Relaxed structures: Fm-3m ScAs(100) on Fm-3m MgO(100)

5 cells of ScAs(100) on 9 of MgO(100), with [031] along [011]; the film is strained by +2.6% and +2.6% in the plane and −0.9% along its normal. The learned potential PET-MAD placed the film on the substrate, for up to three pairs of terminations. DFT then relaxed up to 6 Å on each side of the interface, with the rest of the substrate held and the rest of the film rigid, and the same atoms of each slab alone.

The interface (25 As, 81 Mg, 81 O and 25 Sc atoms), relaxed in r2SCAN+rVV10:
212
Lattice="8.8772 0 0 0 8.8772 0 0 0 44.8" pbc="T T F"
O 1.477 1.479 7.044
O 4.436 1.479 7.044
O 7.396 1.479 7.044
O 1.477 4.438 7.044
O 4.436 4.438 7.044
O 7.396 4.438 7.044
O 1.477 7.397 7.044
O 4.436 7.397 7.044
O 7.396 7.397 7.044
Mg 2.956 0 7.06
Mg 5.915 0 7.06
Mg 8.875 0 7.06
Mg 2.956 2.959 7.06
Mg 5.915 2.959 7.06
Mg 8.875 2.959 7.06
Mg 2.956 5.918 7.06
Mg 5.915 5.918 7.06
Mg 8.875 5.918 7.06
Mg 1.477 1.479 9.148
Mg 4.436 1.479 9.148
Mg 7.395 1.479 9.148
Mg 1.477 4.439 9.148
Mg 4.436 4.439 9.148
Mg 7.395 4.439 9.148
Mg 1.477 7.397 9.148
Mg 4.436 7.397 9.148
Mg 7.395 7.397 9.148
O 2.956 -0.001 9.167
O 5.915 -0.001 9.167
O 8.874 -0.001 9.167
O 2.956 2.958 9.167
O 5.915 2.958 9.167
O 8.874 2.958 9.167
O 2.956 5.918 9.167
O 5.915 5.918 9.167
O 8.874 5.918 9.167
Mg 2.957 0 11.242
Mg 5.916 0 11.242
Mg 8.875 0 11.242
Mg 2.957 2.959 11.242
Mg 5.916 2.959 11.242
Mg 8.875 2.959 11.242
Mg 2.957 5.918 11.242
Mg 5.916 5.918 11.242
Mg 8.875 5.918 11.242
O 1.478 1.479 11.26
O 4.437 1.479 11.26
O 7.396 1.479 11.26
O 1.478 4.438 11.26
O 4.437 4.438 11.26
O 7.396 4.438 11.26
O 1.478 7.397 11.26
O 4.437 7.397 11.26
O 7.396 7.397 11.26
O 0 0 13.342
O 2.959 0 13.342
O 5.918 0 13.342
Mg 1.48 1.48 13.342
Mg 4.439 1.48 13.342
Mg 7.398 1.48 13.342
O 0 2.959 13.342
O 2.959 2.959 13.342
O 5.918 2.959 13.342
Mg 1.48 4.439 13.342
Mg 4.439 4.439 13.342
Mg 7.398 4.439 13.342
O 0 5.918 13.342
O 2.959 5.918 13.342
O 5.918 5.918 13.342
Mg 1.48 7.398 13.342
Mg 4.439 7.398 13.342
Mg 7.398 7.398 13.342
Mg 0 0 15.435
Mg 2.959 0 15.435
Mg 5.918 0 15.435
O 1.48 1.48 15.435
O 4.439 1.48 15.435
O 7.398 1.48 15.435
Mg 0 2.959 15.435
Mg 2.959 2.959 15.435
Mg 5.918 2.959 15.435
O 1.48 4.439 15.435
O 4.439 4.439 15.435
O 7.398 4.439 15.435
Mg 0 5.918 15.435
Mg 2.959 5.918 15.435
Mg 5.918 5.918 15.435
O 1.48 7.398 15.435
O 4.439 7.398 15.435
O 7.398 7.398 15.435
O 0 0 17.527
O 2.959 0 17.527
O 5.918 0 17.527
Mg 1.48 1.48 17.527
Mg 4.439 1.48 17.527
Mg 7.398 1.48 17.527
O 0 2.959 17.527
O 2.959 2.959 17.527
O 5.918 2.959 17.527
Mg 1.48 4.439 17.527
Mg 4.439 4.439 17.527
Mg 7.398 4.439 17.527
O 0 5.918 17.527
O 2.959 5.918 17.527
O 5.918 5.918 17.527
Mg 1.48 7.398 17.527
Mg 4.439 7.398 17.527
Mg 7.398 7.398 17.527
Mg 0.003 0.001 19.631
Mg 2.952 0.005 19.621
Mg 5.923 0.007 19.621
O 1.484 1.478 19.63
O 4.436 1.475 19.627
O 7.396 1.475 19.63
Mg 0 2.959 19.638
Mg 2.959 2.963 19.63
Mg 5.919 2.956 19.631
O 1.481 4.444 19.629
O 4.441 4.444 19.627
O 7.393 4.44 19.63
Mg 2.954 5.911 19.621
Mg 5.925 5.913 19.621
Mg 8.874 5.918 19.63
O 1.485 7.395 19.627
O 4.438 7.398 19.606
O 7.392 7.4 19.626
Mg 4.438 7.398 21.63
O 0.012 0.007 21.713
Mg 1.48 1.493 21.743
Mg 4.431 1.467 21.729
Mg 7.411 1.478 21.745
O 5.926 2.947 21.713
O 2.953 2.972 21.709
O 8.876 2.959 21.738
Mg 1.467 4.44 21.742
Mg 7.395 4.425 21.743
Mg 4.447 4.453 21.731
O 8.865 5.912 21.709
Mg 1.493 7.39 21.731
Mg 7.384 7.406 21.729
O 2.989 5.941 21.755
O 5.895 5.948 21.754
O 2.98 8.848 21.754
O 5.889 8.856 21.753
O 4.415 1.474 23.773
Mg 5.902 2.926 23.785
Mg 2.976 2.992 23.774
O 4.464 4.447 23.782
O 1.454 4.464 23.847
Mg 8.844 5.933 23.774
O 1.485 7.372 23.78
O 7.389 7.421 23.774
Mg 0.033 8.858 23.785
Mg 2.912 0.03 23.916
Mg 5.943 0.046 23.912
O 7.424 1.45 23.863
O 1.507 1.508 23.854
O 7.37 4.415 23.854
Mg 2.931 5.872 23.922
Mg 5.964 5.895 23.918
Mg 0.001 2.961 23.959
O 4.434 7.41 24.48
Sc 4.423 7.426 26.593
As 5.321 1.274 26.851
As 8.856 3.005 26.931
As 3.505 4.731 26.857
As 7.126 6.531 26.854
As 1.706 8.348 26.854
Sc 7.923 0.386 27.064
Sc 2.599 2.07 27.072
Sc 6.228 3.93 27.069
Sc 0.907 5.635 27.076
Sc 5.294 1.19 29.616
Sc 8.853 3.002 29.647
Sc 3.537 4.817 29.617
Sc 7.039 6.564 29.616
As 4.415 7.442 29.567
Sc 1.789 8.321 29.616
As 7.964 0.334 29.664
As 2.646 2.114 29.667
As 6.184 3.892 29.666
As 0.865 5.673 29.669
Sc 7.965 0.341 32.347
As 5.302 1.228 32.347
Sc 2.639 2.116 32.347
As 8.853 3.004 32.347
Sc 6.19 3.891 32.347
As 3.527 4.779 32.347
Sc 0.863 5.667 32.347
As 7.077 6.555 32.347
Sc 4.414 7.442 32.347
As 1.751 8.33 32.347
As 7.965 0.342 35.038
As 2.638 2.117 35.038
As 6.189 3.893 35.038
As 0.863 5.668 35.038
As 4.414 7.444 35.038
Sc 5.305 1.232 35.065
Sc 8.856 3.007 35.065
Sc 3.53 4.782 35.065
Sc 7.081 6.558 35.065
Sc 1.754 8.333 35.065
Sc 7.966 0.348 37.651
Sc 2.64 2.123 37.651
Sc 6.191 3.898 37.651
Sc 0.865 5.674 37.651
Sc 4.416 7.449 37.651
As 5.306 1.232 37.825
As 8.857 3.008 37.825
As 3.53 4.783 37.825
As 7.081 6.558 37.825
As 1.755 8.334 37.825

The strained slab of Fm-3m ScAs(100) alone (25 As and 25 Sc atoms), relaxed in r2SCAN+rVV10:
50
Lattice="8.8772 0 0 0 8.8772 0 0 0 24" pbc="T T F"
As 5.303 1.235 6.522
As 8.854 3.011 6.521
As 3.527 4.786 6.522
As 7.078 6.562 6.523
As 1.752 8.337 6.522
Sc 7.964 0.352 6.696
Sc 2.638 2.125 6.695
Sc 6.186 3.903 6.696
Sc 0.862 5.676 6.696
Sc 4.413 7.453 6.695
As 7.964 0.345 9.309
Sc 5.299 1.233 9.28
As 2.636 2.121 9.31
Sc 8.85 3.009 9.279
As 6.187 3.897 9.309
Sc 3.525 4.783 9.28
As 0.861 5.672 9.309
Sc 7.076 6.561 9.28
As 4.412 7.447 9.309
Sc 1.75 8.334 9.28
Sc 7.963 0.344 12
As 5.3 1.232 12
Sc 2.637 2.12 12
As 8.851 3.007 12
Sc 6.188 3.895 12
As 3.525 4.783 12
Sc 0.862 5.671 12
As 7.076 6.558 12
Sc 4.413 7.446 12
As 1.749 8.334 12
As 7.963 0.345 14.692
Sc 5.304 1.235 14.718
As 2.637 2.121 14.692
Sc 8.855 3.011 14.718
As 6.187 3.896 14.692
Sc 3.528 4.786 14.718
As 0.861 5.672 14.692
Sc 7.079 6.562 14.718
As 4.412 7.447 14.692
Sc 1.753 8.337 14.718
Sc 7.965 0.351 17.305
Sc 2.638 2.127 17.305
Sc 6.189 3.902 17.305
Sc 0.863 5.678 17.305
Sc 4.414 7.453 17.305
As 5.304 1.236 17.479
As 8.855 3.011 17.479
As 3.528 4.787 17.479
As 7.079 6.562 17.479
As 1.753 8.338 17.479
